Relaxed structures from a DFT study of the step O-H* + GaMe3 → O-GaMe2* + CH4 on α-cristobalite SiO2(101) with 4.9 single silanols per nm²

They can include metastable forms, forms that only their symmetry keeps from distorting, and reference structures, such as a clean host or a free molecule. Many lattices were held, and may come from another functional. Learned potentials proposed many of the starting structures, and made any amorphous part.

A slab (2 C, 1 Ga, 21 H, 64 O and 32 Si atoms), relaxed in r2SCAN+rVV10 with the first 40 atoms held:
120
Lattice="12.8567 0 0 -2.0524 12.6918 0 0 0 21" pbc="T T F"
H 7.08 2.814 4.75
H 3.353 5.987 4.75
H -0.375 9.16 4.75
H 8.755 12.333 4.75
H 1.73 0.184 5.224
H 10.859 3.357 5.224
H 7.132 6.53 5.224
H 3.405 9.703 5.224
O 5.86 1.102 6.082
Si 6.589 2.542 6.105
O 2.133 4.275 6.082
Si 2.862 5.715 6.105
O 11.262 7.448 6.082
Si -0.866 8.888 6.105
O 7.535 10.621 6.082
Si 8.264 12.061 6.105
O 9.266 0.518 6.524
O 5.539 3.691 6.524
O 1.812 6.864 6.524
O 10.942 10.037 6.524
Si 2.254 0.294 6.593
O 0 2.816 6.648
Si 11.383 3.467 6.593
O 9.129 5.989 6.648
Si 7.656 6.64 6.593
O 5.402 9.162 6.648
Si 3.929 9.813 6.593
O 1.675 12.335 6.648
O 2.383 1.84 7.04
O 11.512 5.013 7.04
O 7.785 8.186 7.04
O 4.058 11.358 7.04
Si 5.232 0.017 7.095
Si 1.505 3.19 7.095
Si 10.634 6.363 7.095
Si 6.907 9.536 7.095
O 7.806 2.577 7.164
O 4.078 5.75 7.164
O 0.351 8.923 7.164
O 9.48 12.096 7.164
Si 9.105 1.718 7.606
O 10.407 2.675 7.618
Si 5.377 4.892 7.609
O 6.682 5.847 7.617
Si 1.651 8.068 7.609
O 2.958 9.019 7.615
Si 10.78 11.238 7.605
O -0.776 12.196 7.615
O 5.263 0.657 8.572
O 1.513 3.835 8.572
O 10.642 6.998 8.578
O 6.951 10.185 8.566
O 8.908 1.145 9.109
O 5.178 4.339 9.117
O 1.46 7.531 9.123
O 10.58 10.662 9.102
O 5.463 8.507 9.942
Si 4.544 0.412 9.993
O 0.009 2.208 9.992
Si 0.822 3.612 10.008
O 9.163 5.353 10.006
Si 9.956 6.769 10.016
Si 6.245 9.927 9.982
O 1.692 11.702 9.953
O 3.555 1.652 10.29
O -0.173 4.843 10.329
O 8.942 7.988 10.335
O 5.209 11.134 10.275
Si 11.044 10.892 10.641
Si 9.354 1.358 10.654
Si 5.613 4.545 10.667
Si 1.898 7.774 10.668
O 10.826 0.77 10.935
O 7.089 3.954 10.939
O 3.373 7.17 10.939
O -0.349 10.288 10.913
O 9.441 2.923 11.037
O -1.709 12.467 10.989
O 5.709 0.422 11.132
Si 12.379 1.154 11.136
O 1.982 3.62 11.135
O 5.716 6.111 11.06
Si 4.929 7.518 11.122
O 2.01 9.33 11.071
O 7.378 9.967 11.136
Si 8.641 4.321 11.153
O 11.109 6.8 11.151
Si 1.19 10.733 11.182
Si 4.976 12.241 11.427
Si 3.294 2.731 11.471
Si -0.412 5.949 11.493
Si 8.711 9.111 11.485
O 8.296 0.536 11.581
O 4.558 3.739 11.598
O 0.844 6.962 11.597
O 9.971 10.116 11.582
O 5.217 8.287 12.541
O 1.463 11.515 12.547
O -0.216 1.831 12.596
O 8.897 5.008 12.61
O 2.922 1.932 12.84
H 4.95 10.462 12.814
O 4.648 11.389 12.816
H 3.212 1.006 12.892
H 0.704 1.795 12.9
H 9.811 4.972 12.927
O -0.759 5.205 12.901
H 6.126 8.21 12.873
O 8.343 8.384 12.898
H -0.371 4.336 13.057
H 8.726 7.515 13.067
H 2.803 8.812 13.75
Ga 2.727 11.357 13.938
H 5.334 1.157 14.088
C 2.835 9.522 14.577
C 5.002 0.397 14.8
H 3.748 9.344 15.15
H 1.982 9.321 15.232
H 4.072 0.749 15.253
H 5.754 0.32 15.588

A slab (2 C, 1 Ga, 21 H, 64 O and 32 Si atoms), relaxed in rev-vdW-DF2 with the first 40 atoms held:
120
Lattice="12.8567 0 0 -2.0524 12.6918 0 0 0 21" pbc="T T F"
H 7.08 2.814 4.75
H 3.353 5.987 4.75
H -0.375 9.16 4.75
H 8.755 12.333 4.75
H 1.73 0.184 5.224
H 10.859 3.357 5.224
H 7.132 6.53 5.224
H 3.405 9.703 5.224
O 5.86 1.102 6.082
Si 6.589 2.542 6.105
O 2.133 4.275 6.082
Si 2.862 5.715 6.105
O 11.262 7.448 6.082
Si -0.866 8.888 6.105
O 7.535 10.621 6.082
Si 8.264 12.061 6.105
O 9.266 0.518 6.524
O 5.539 3.691 6.524
O 1.812 6.864 6.524
O 10.942 10.037 6.524
Si 2.254 0.294 6.593
O 0 2.816 6.648
Si 11.383 3.467 6.593
O 9.129 5.989 6.648
Si 7.656 6.64 6.593
O 5.402 9.162 6.648
Si 3.929 9.813 6.593
O 1.675 12.335 6.648
O 2.383 1.84 7.04
O 11.512 5.013 7.04
O 7.785 8.186 7.04
O 4.058 11.358 7.04
Si 5.232 0.017 7.095
Si 1.505 3.19 7.095
Si 10.634 6.363 7.095
Si 6.907 9.536 7.095
O 7.806 2.577 7.164
O 4.078 5.75 7.164
O 0.351 8.923 7.164
O 9.48 12.096 7.164
Si 9.106 1.714 7.629
O 10.417 2.675 7.649
Si 5.378 4.887 7.632
O 6.691 5.847 7.648
Si 1.652 8.064 7.633
O 2.968 9.018 7.646
Si 10.78 11.233 7.628
O -0.766 12.195 7.647
O 5.272 0.66 8.587
O 1.518 3.844 8.584
O 10.646 7.006 8.59
O 6.952 10.191 8.58
O 8.895 1.134 9.14
O 5.162 4.326 9.15
O 10.558 10.649 9.132
O 1.443 7.525 9.158
Si 4.544 0.402 10.013
O 0.021 2.175 10.004
Si 0.818 3.603 10.025
O 9.168 5.325 10.02
Si 9.948 6.762 10.033
O 5.472 8.477 9.965
Si 6.238 9.92 10.003
O 1.703 11.671 9.975
O 3.526 1.64 10.296
O -0.207 4.827 10.345
O 8.907 7.975 10.349
O 5.175 11.121 10.295
Si 9.362 1.329 10.695
Si 5.618 4.512 10.711
Si 1.9 7.748 10.715
Si 11.048 10.858 10.68
O -0.34 10.223 10.925
O 10.84 0.712 10.958
O 7.1 3.894 10.964
O 3.38 7.114 10.967
O 9.484 2.9 11.1
O 5.75 6.084 11.128
O 2.044 9.309 11.149
O -1.668 12.438 11.052
O 5.7 0.434 11.178
Si 12.395 1.129 11.174
O 1.975 3.635 11.174
Si 8.654 4.298 11.193
O 11.098 6.815 11.189
Si 4.94 7.493 11.168
O 7.37 9.985 11.175
Si 1.194 10.712 11.225
Si 3.276 2.706 11.509
Si -0.433 5.928 11.534
Si 8.691 9.091 11.526
Si 4.961 12.221 11.477
O 8.301 0.51 11.639
O 9.976 10.083 11.643
O 4.563 3.702 11.66
O 0.845 6.932 11.659
O -0.213 1.836 12.639
O 5.21 8.285 12.595
O 1.425 11.531 12.594
O 8.894 5.015 12.654
H 4.916 10.41 12.846
H 3.128 0.919 12.87
H 0.719 1.794 12.948
O 2.876 1.872 12.867
O -0.808 5.162 12.941
H 6.13 8.208 12.932
O 8.298 8.341 12.938
O 4.628 11.354 12.869
H 9.819 4.981 12.977
H -0.443 4.266 13.072
H 8.653 7.442 13.08
H 2.75 8.778 13.826
Ga 2.667 11.34 14.03
H 5.322 1.142 14.16
C 2.735 9.49 14.662
C 4.987 0.386 14.887
H 1.837 9.292 15.269
H 3.619 9.316 15.293
H 4.06 0.752 15.354
H 5.755 0.29 15.669

A slab (2 C, 1 Ga, 21 H, 64 O and 32 Si atoms), relaxed in PBEsol with the first 40 atoms held:
120
Lattice="12.8567 0 0 -2.0524 12.6918 0 0 0 21" pbc="T T F"
H 7.08 2.814 4.75
H 3.353 5.987 4.75
H -0.375 9.16 4.75
H 8.755 12.333 4.75
H 1.73 0.184 5.224
H 10.859 3.357 5.224
H 7.132 6.53 5.224
H 3.405 9.703 5.224
O 5.86 1.102 6.082
Si 6.589 2.542 6.105
O 2.133 4.275 6.082
Si 2.862 5.715 6.105
O 11.262 7.448 6.082
Si -0.866 8.888 6.105
O 7.535 10.621 6.082
Si 8.264 12.061 6.105
O 9.266 0.518 6.524
O 5.539 3.691 6.524
O 1.812 6.864 6.524
O 10.942 10.037 6.524
Si 2.254 0.294 6.593
O 0 2.816 6.648
Si 11.383 3.467 6.593
O 9.129 5.989 6.648
Si 7.656 6.64 6.593
O 5.402 9.162 6.648
Si 3.929 9.813 6.593
O 1.675 12.335 6.648
O 2.383 1.84 7.04
O 11.512 5.013 7.04
O 7.785 8.186 7.04
O 4.058 11.358 7.04
Si 5.232 0.017 7.095
Si 1.505 3.19 7.095
Si 10.634 6.363 7.095
Si 6.907 9.536 7.095
O 7.806 2.577 7.164
O 4.078 5.75 7.164
O 0.351 8.923 7.164
O 9.48 12.096 7.164
Si 9.108 1.717 7.624
O 10.415 2.676 7.637
Si 5.379 4.89 7.628
O 6.689 5.847 7.636
Si 1.653 8.067 7.628
O 2.966 9.018 7.634
Si 10.781 11.236 7.623
O -0.768 12.195 7.635
O 5.268 0.644 8.588
O 1.518 3.833 8.583
O 10.646 6.997 8.588
O 6.946 10.182 8.579
O 8.913 1.159 9.144
O 10.57 10.675 9.136
O 5.179 4.353 9.154
O 1.453 7.554 9.162
Si 4.541 0.4 10.014
O 0.005 2.185 10.002
Si 0.816 3.598 10.022
O 9.149 5.336 10.01
Si 9.945 6.76 10.025
O 5.448 8.49 9.962
Si 6.231 9.919 10
O 1.68 11.685 9.989
O 3.543 1.651 10.286
O -0.194 4.831 10.33
O 8.917 7.98 10.332
O 5.184 11.128 10.291
Si 9.339 1.365 10.706
Si 5.592 4.55 10.723
Si 1.87 7.782 10.727
Si 11.019 10.89 10.692
O 10.817 0.785 11.019
O 7.075 3.97 11.023
O 3.351 7.182 11.015
O -0.369 10.286 10.976
O 9.423 2.93 11.118
O 5.688 6.116 11.148
O -1.729 12.462 11.078
O 5.699 0.429 11.17
Si 12.378 1.173 11.197
O 1.97 3.623 11.166
Si 8.636 4.345 11.209
O 11.092 6.803 11.177
Si 4.914 7.539 11.185
O 1.983 9.335 11.176
O 7.365 9.975 11.164
Si 1.169 10.753 11.251
Si 3.274 2.704 11.498
Si -0.439 5.921 11.518
Si 8.683 9.082 11.51
Si 4.959 12.222 11.469
O 8.286 0.521 11.63
O 0.821 6.938 11.649
O 9.952 10.089 11.634
O 4.543 3.717 11.652
O -0.173 1.898 12.638
O 8.932 5.084 12.646
O 5.226 8.347 12.589
O 1.436 11.579 12.607
H 3.13 0.908 12.847
O 2.868 1.863 12.846
H 4.886 10.402 12.822
H 0.779 1.862 12.897
O -0.824 5.14 12.91
H 9.877 5.054 12.922
H 6.168 8.287 12.879
O 8.278 8.315 12.905
O 4.621 11.356 12.857
H -0.49 4.224 13.005
H 8.603 7.397 13.008
H 2.838 8.839 13.857
Ga 2.698 11.394 14.012
H 5.305 1.203 14.141
C 2.766 9.571 14.676
C 4.998 0.429 14.863
H 1.843 9.362 15.243
H 4.067 0.771 15.344
H 3.622 9.426 15.354
H 5.776 0.349 15.639
